Relaxed crystal structures

NaNiF3 (Pnma), relaxed in r2SCAN+rVV10:
{"group": "Pnma", "cell": {"a": 5.507, "b": 7.595, "c": 5.28}, "sites": [["Na", "4c", 0.0633, 0.25, 0.9814], ["Ni", "4b", 0, 0, 0.5], ["F", "4c", 0.4653, 0.25, 0.1056], ["F", "8d", 0.3002, 0.0544, 0.6952]]}

PbNiO3 (Pnma), relaxed in r2SCAN+rVV10:
{"group": "Pnma", "cell": {"a": 5.424, "b": 7.757, "c": 5.243}, "sites": [["Pb", "4c", 0.0598, 0.25, 0.9764], ["Ni", "4b", 0, 0, 0.5], ["O", "4c", 0.4416, 0.25, 0.123], ["O", "8d", 0.3033, 0.0663, 0.6935]]}

NiMn2TiO6 (R3), relaxed in r2SCAN+rVV10:
{"group": "R3", "cell": {"a": 5.012, "c": 13.53}, "sites": [["Mn", "3a", 0, 0, 0.153], ["Ni", "3a", 0, 0, 0.3575], ["Ti", "3a", 0, 0, 0.6526], ["Mn", "3a", 0, 0, 0.8649], ["O", "9b", 0.2776, 0.9622, 0.2507], ["O", "9b", 0.6683, 0.965, 0.7518]]}

NiMn2TiO6 (R3), relaxed in r2SCAN+rVV10:
{"group": "R3", "cell": {"a": 4.972, "c": 13.852}, "sites": [["Mn", "3a", 0, 0, 0.153], ["Ni", "3a", 0, 0, 0.3533], ["Mn", "3a", 0, 0, 0.6436], ["Ti", "3a", 0, 0, 0.8484], ["O", "9b", 0.3081, 0.0201, 0.2449], ["O", "9b", 0.6749, 0.9795, 0.7547]]}

NiMn2GeO6 (R3), relaxed in r2SCAN+rVV10:
{"group": "R3", "cell": {"a": 4.939, "c": 13.797}, "sites": [["Mn", "3a", 0, 0, 0.154], ["Ni", "3a", 0, 0, 0.3541], ["Mn", "3a", 0, 0, 0.6373], ["Ge", "3a", 0, 0, 0.8422], ["O", "9b", 0.3172, 0.0333, 0.2424], ["O", "9b", 0.6835, 0.9825, 0.7557]]}

NiCr3O6 (R3), relaxed in r2SCAN+rVV10:
{"group": "R3", "cell": {"a": 4.92, "c": 13.471}, "sites": [["Cr", "3a", 0, 0, 0.152], ["Ni", "3a", 0, 0, 0.3499], ["Cr", "3a", 0, 0, 0.6509], ["Cr", "3a", 0, 0, 0.8479], ["O", "9b", 0.3129, -0.0033, 0.2466], ["O", "9b", 0.693, 0.9895, 0.7494]]}

Ni2ScSbO6 (R3), relaxed in r2SCAN+rVV10:
{"group": "R3", "cell": {"a": 5.147, "c": 14.006}, "sites": [["Sb", "3a", 0, 0, 0.157], ["Ni", "3a", 0, 0, 0.3578], ["Sc", "3a", 0, 0, 0.6508], ["Ni", "3a", 0, 0, 0.8531], ["O", "9b", 0.2985, 0.0036, 0.2518], ["O", "9b", 0.682, 0.9878, 0.7565]]}

Ni2Mn3V3O12 (R3), relaxed in r2SCAN+rVV10:
{"group": "R3", "cell": {"a": 4.97, "c": 27.274}, "sites": [["Ni", "3a", 0, 0, 0.076], ["Ni", "3a", 0, 0, 0.1759], ["Mn", "3a", 0, 0, 0.3269], ["V", "3a", 0, 0, 0.4284], ["V", "3a", 0, 0, 0.5744], ["Mn", "3a", 0, 0, 0.6798], ["Mn", "3a", 0, 0, 0.8254], ["V", "3a", 0, 0, 0.9282], ["O", "9b", 0.6727, 0.983, 0.1264], ["O", "9b", 0.2932, -0.0036, 0.3768], ["O", "9b", 0.6896, 0.9947, 0.6262], ["O", "9b", 0.312, 0.011, 0.879]]}

Ni2Mn3V3O12 (P1), relaxed in r2SCAN+rVV10:
{"group": "P1", "cell": {"a": 9.953, "b": 4.957, "c": 5.391, "alpha": 90.54, "beta": 62.51, "gamma": 119.96}, "sites": [["Mn", "1a", 0.848, 0.848, 0.456], ["V", "1a", 0.3604, 0.8634, 0.4353], ["Ni", "1a", 0.1449, 0.6455, 0.06], ["Ni", "1a", 0.6537, 0.6548, 0.0475], ["Mn", "1a", 0.8566, 0.3587, 0.9364], ["Mn", "1a", 0.3555, 0.3534, 0.9335], ["V", "1a", 0.1494, 0.1539, 0.5476], ["V", "1a", 0.6486, 0.1434, 0.5446], ["O", "1a", 0.9134, 0.7692, 0.73], ["O", "1a", 0.4163, 0.7779, 0.7409], ["O", "1a", 0.7533, 0.0643, 0.7291], ["O", "1a", 0.2456, 0.0409, 0.7352], ["O", "1a", 0.1057, 0.4322, 0.7337], ["O", "1a", 0.6068, 0.4479, 0.7345], ["O", "1a", 0.0917, 0.23, 0.2563], ["O", "1a", 0.5901, 0.2431, 0.2558], ["O", "1a", 0.2575, 0.9556, 0.2555], ["O", "1a", 0.7577, 0.9541, 0.2547], ["O", "1a", 0.8954, 0.559, 0.2549], ["O", "1a", 0.4021, 0.5739, 0.2637]]}

Ni2Mn3V3O12 (P1), relaxed in r2SCAN+rVV10:
{"group": "P1", "cell": {"a": 9.85, "b": 5.073, "c": 5.331, "alpha": 88.34, "beta": 63.89, "gamma": 120.44}, "sites": [["Mn", "1a", 0.847, 0.847, 0.459], ["V", "1a", 0.344, 0.8514, 0.4464], ["Ni", "1a", 0.144, 0.6472, 0.057], ["Ni", "1a", 0.6445, 0.6535, 0.071], ["V", "1a", 0.8458, 0.3466, 0.9551], ["V", "1a", 0.3529, 0.357, 0.9453], ["Mn", "1a", 0.1459, 0.1561, 0.5584], ["Mn", "1a", 0.6442, 0.1498, 0.5591], ["O", "1a", 0.9029, 0.7491, 0.7553], ["O", "1a", 0.4039, 0.7551, 0.7441], ["O", "1a", 0.7478, 0.0799, 0.773], ["O", "1a", 0.2514, 0.0735, 0.7518], ["O", "1a", 0.0935, 0.4635, 0.7476], ["O", "1a", 0.5913, 0.4562, 0.748], ["O", "1a", 0.0978, 0.2353, 0.2546], ["O", "1a", 0.5898, 0.236, 0.2553], ["O", "1a", 0.2698, 0.9547, 0.2367], ["O", "1a", 0.7533, 0.9558, 0.2613], ["O", "1a", 0.887, 0.5335, 0.2615], ["O", "1a", 0.3912, 0.5607, 0.2652]]}

NiMn2GeO6 (R-3), relaxed in r2SCAN+rVV10:
{"group": "R-3", "cell": {"a": 4.945, "c": 27.58}, "sites": [["Mn", "6c", 0, 0, 0.0803], ["Ni", "6c", 0, 0, 0.1771], ["Mn", "6c", 0, 0, 0.3183], ["Ge", "6c", 0, 0, 0.4241], ["O", "18f", 0.6818, 0.9807, 0.1233], ["O", "18f", 0.3177, 0.0333, 0.3795]]}
